Relaxed structures: P63/mmc Mg(0001) on R-3m KYS2(10-14)

17 cells of Mg(0001) on 4 of KYS2(10-14), with [5-4-10] along [1-210]; the film is strained by −0.3% and −4.1% in the plane and +1.1% along its normal. The learned potential PET-MAD placed the film on the substrate, for up to three pairs of terminations. DFT then relaxed up to 6 Å on each side of the interface, with the rest of the substrate held and the rest of the film rigid, and the same atoms of each slab alone.

The interface (K28Mg85S56Y28), relaxed in r2SCAN+rVV10:
197
Lattice="8.0531 0 0 0 17.263 0 0 0 44.8" pbc="T T F"
S 2.016 8.435 6.646
S 6.042 8.435 6.646
S 2.016 17.067 6.646
S 6.042 17.067 6.646
K 0.005 5.948 6.651
K 4.032 5.948 6.651
K 0.005 14.58 6.651
K 4.032 14.58 6.651
Y 0 1.541 7.029
Y 4.026 1.541 7.029
S 2.015 3.459 6.997
S 6.041 3.459 6.997
Y 0 10.172 7.029
Y 4.026 10.172 7.029
S 2.015 12.09 6.997
S 6.041 12.09 6.997
S 0.001 1.663 9.673
S 4.027 1.663 9.673
Y 2.013 3.578 9.745
Y 6.039 3.578 9.745
K 2.015 7.832 9.746
K 6.042 7.832 9.746
S 0.001 10.295 9.673
S 4.027 10.295 9.673
Y 2.013 12.21 9.745
Y 6.039 12.21 9.745
K 2.015 16.463 9.746
K 6.042 16.463 9.746
S 0 5.428 9.925
S 4.026 5.428 9.925
S 0 14.059 9.925
S 4.026 14.059 9.925
S 2.013 3.556 12.522
S 6.04 3.556 12.522
S 2.013 12.188 12.522
S 6.04 12.188 12.522
K 0 1.118 12.701
K 4.027 1.118 12.701
Y 0 5.434 12.701
Y 4.027 5.434 12.701
K 0 9.75 12.701
K 4.027 9.75 12.701
Y 0 14.065 12.701
Y 4.027 14.065 12.701
S 2.013 7.311 12.88
S 6.04 7.311 12.88
S 2.013 15.943 12.88
S 6.04 15.943 12.88
S 0 5.435 15.46
S 4.027 5.435 15.46
S 0 14.066 15.46
S 4.027 14.066 15.46
K 2.013 2.996 15.639
K 6.04 2.996 15.639
Y 2.013 7.312 15.639
Y 6.04 7.312 15.639
K 2.013 11.628 15.639
K 6.04 11.628 15.639
Y 2.013 15.944 15.639
Y 6.04 15.944 15.639
S 0 0.558 15.818
S 4.027 0.558 15.818
S 0 9.19 15.818
S 4.027 9.19 15.818
S 2.013 7.313 18.398
S 6.04 7.313 18.398
S 2.013 15.944 18.398
S 6.04 15.944 18.398
Y 0 0.559 18.577
Y 4.027 0.559 18.577
K 0 4.875 18.577
K 4.027 4.875 18.577
Y 0 9.191 18.577
Y 4.027 9.191 18.577
K 0 13.506 18.577
K 4.027 13.506 18.577
S 2.013 2.437 18.756
S 6.04 2.437 18.756
S 2.013 11.068 18.756
S 6.04 11.068 18.756
S 8.039 0.547 21.318
S 3.999 0.551 21.329
S 4.044 9.188 21.336
S 0.026 9.18 21.351
Y 1.977 2.418 21.498
Y 6.011 2.418 21.5
K 2.006 6.746 21.523
K 6.02 6.754 21.534
Y 2.038 11.056 21.512
Y 6.084 11.057 21.512
K 2.027 15.384 21.523
K 6.055 15.387 21.47
S 4.058 12.937 21.612
S 3.982 4.294 21.66
S 8.021 4.311 21.669
S 0.051 12.944 21.704
S 5.987 2.425 24.214
S 6.109 11.118 24.238
S 1.908 2.408 24.286
S 2.106 11.107 24.306
Y 4.14 12.997 24.286
K 4.023 0.032 24.446
Y 3.968 4.27 24.363
Y 7.935 4.323 24.376
K 4.027 8.651 24.432
Y 0.068 12.98 24.439
K 0.01 17.238 24.382
K 8.045 8.641 24.529
S 6.119 14.854 24.539
S 1.943 6.09 24.616
S 5.9 6.139 24.684
S 2.143 14.776 24.657
Mg 1.486 2.235 26.958
Mg 2.603 11.308 27.005
Mg 1.929 5.4 27.132
Mg 6.046 15.335 27.083
Mg 4.91 6.239 27.207
Mg 3.017 14.466 27.209
Mg 6.583 1.206 27.684
Mg 5.439 12.35 27.681
Mg 4.248 3.281 27.788
Mg 2.298 8.377 27.822
Mg 5.102 9.3 27.848
Mg 7.918 10.351 27.841
Mg 3.712 0.196 27.898
Mg 7.27 4.19 27.88
Mg 7.586 7.291 27.938
Mg 0.3 13.347 27.926
Mg 0.804 16.485 27.854
Mg 2.379 3.598 30.25
Mg 2.92 6.616 30.24
Mg 5.278 4.638 30.344
Mg 3.776 12.743 30.335
Mg 4.29 15.742 30.321
Mg 1.919 0.571 30.415
Mg 4.779 1.578 30.409
Mg 7.631 2.545 30.426
Mg 5.731 7.651 30.396
Mg 3.358 9.722 30.408
Mg 6.189 10.738 30.387
Mg 0.983 11.714 30.43
Mg 6.622 13.765 30.356
Mg 1.461 14.776 30.369
Mg 7.11 16.779 30.387
Mg 0.083 5.625 30.466
Mg 0.525 8.683 30.481
Mg 3.665 0.15 33.004
Mg 6.508 1.165 33.004
Mg 1.297 2.181 33.004
Mg 4.139 3.196 33.004
Mg 6.981 4.212 33.004
Mg 1.77 5.227 33.004
Mg 4.613 6.243 33.004
Mg 7.455 7.258 33.004
Mg 2.244 8.274 33.004
Mg 5.087 9.289 33.004
Mg 7.929 10.305 33.004
Mg 2.718 11.32 33.004
Mg 5.56 12.335 33.004
Mg 0.349 13.351 33.004
Mg 3.192 14.366 33.004
Mg 6.034 15.382 33.004
Mg 0.823 16.397 33.004
Mg 1.934 0.545 35.622
Mg 4.777 1.56 35.622
Mg 7.619 2.576 35.622
Mg 2.408 3.591 35.622
Mg 5.25 4.607 35.622
Mg 0.04 5.622 35.622
Mg 2.882 6.638 35.622
Mg 5.724 7.653 35.622
Mg 0.513 8.669 35.622
Mg 3.356 9.684 35.622
Mg 6.198 10.7 35.622
Mg 0.987 11.715 35.622
Mg 3.829 12.73 35.622
Mg 6.671 13.746 35.622
Mg 1.461 14.761 35.622
Mg 4.303 15.777 35.622
Mg 7.145 16.792 35.622
Mg 3.665 0.148 38.263
Mg 6.508 1.164 38.263
Mg 1.297 2.179 38.263
Mg 4.139 3.195 38.263
Mg 6.981 4.21 38.263
Mg 1.77 5.226 38.263
Mg 4.613 6.241 38.263
Mg 7.455 7.257 38.263
Mg 2.244 8.272 38.263
Mg 5.086 9.288 38.263
Mg 7.929 10.303 38.263
Mg 2.718 11.318 38.263
Mg 5.56 12.334 38.263
Mg 0.349 13.35 38.263
Mg 3.192 14.365 38.263
Mg 6.034 15.38 38.263
Mg 0.823 16.396 38.263

The strained slab of P63/mmc Mg(0001) alone (Mg85), relaxed in r2SCAN+rVV10:
85
Lattice="8.0531 0 0 0 17.263 0 0 0 24" pbc="T T F"
Mg 3.673 0.16 6.709
Mg 6.515 1.175 6.709
Mg 1.304 2.191 6.709
Mg 4.146 3.206 6.709
Mg 6.989 4.222 6.709
Mg 1.778 5.237 6.709
Mg 4.62 6.253 6.714
Mg 7.462 7.268 6.709
Mg 2.251 8.284 6.71
Mg 5.094 9.299 6.709
Mg 7.936 10.315 6.709
Mg 2.725 11.33 6.709
Mg 5.568 12.345 6.71
Mg 0.357 13.361 6.709
Mg 3.199 14.376 6.709
Mg 6.041 15.392 6.709
Mg 0.831 16.407 6.709
Mg 1.933 0.549 9.392
Mg 4.776 1.564 9.392
Mg 7.618 2.579 9.392
Mg 2.407 3.595 9.392
Mg 5.249 4.61 9.392
Mg 0.038 5.626 9.392
Mg 2.88 6.641 9.393
Mg 5.723 7.657 9.392
Mg 0.512 8.672 9.392
Mg 3.354 9.688 9.392
Mg 6.197 10.704 9.392
Mg 0.986 11.719 9.392
Mg 3.828 12.734 9.392
Mg 6.67 13.75 9.392
Mg 1.46 14.765 9.392
Mg 4.302 15.781 9.392
Mg 7.144 16.796 9.392
Mg 3.666 0.15 11.998
Mg 6.508 1.165 11.998
Mg 1.298 2.181 11.998
Mg 4.14 3.196 11.998
Mg 6.982 4.212 11.998
Mg 1.771 5.227 11.998
Mg 4.614 6.243 11.998
Mg 7.456 7.258 11.998
Mg 2.245 8.274 11.998
Mg 5.087 9.289 11.998
Mg 7.929 10.305 11.998
Mg 2.719 11.32 11.998
Mg 5.561 12.335 11.998
Mg 0.35 13.351 11.998
Mg 3.192 14.366 11.998
Mg 6.035 15.382 11.998
Mg 0.824 16.397 11.998
Mg 1.935 0.545 14.616
Mg 4.777 1.56 14.616
Mg 7.62 2.576 14.616
Mg 2.409 3.591 14.616
Mg 5.251 4.607 14.616
Mg 0.04 5.622 14.616
Mg 2.882 6.638 14.616
Mg 5.725 7.653 14.616
Mg 0.514 8.669 14.616
Mg 3.356 9.684 14.616
Mg 6.199 10.7 14.616
Mg 0.988 11.715 14.616
Mg 3.83 12.73 14.616
Mg 6.672 13.746 14.616
Mg 1.461 14.761 14.616
Mg 4.304 15.777 14.616
Mg 7.146 16.792 14.616
Mg 3.666 0.148 17.257
Mg 6.508 1.164 17.257
Mg 1.297 2.179 17.257
Mg 4.14 3.195 17.257
Mg 6.982 4.21 17.257
Mg 1.771 5.226 17.257
Mg 4.613 6.241 17.257
Mg 7.456 7.257 17.257
Mg 2.245 8.272 17.257
Mg 5.087 9.288 17.257
Mg 7.929 10.303 17.257
Mg 2.719 11.318 17.257
Mg 5.561 12.334 17.257
Mg 0.35 13.35 17.257
Mg 3.192 14.365 17.257
Mg 6.035 15.38 17.257
Mg 0.824 16.396 17.257
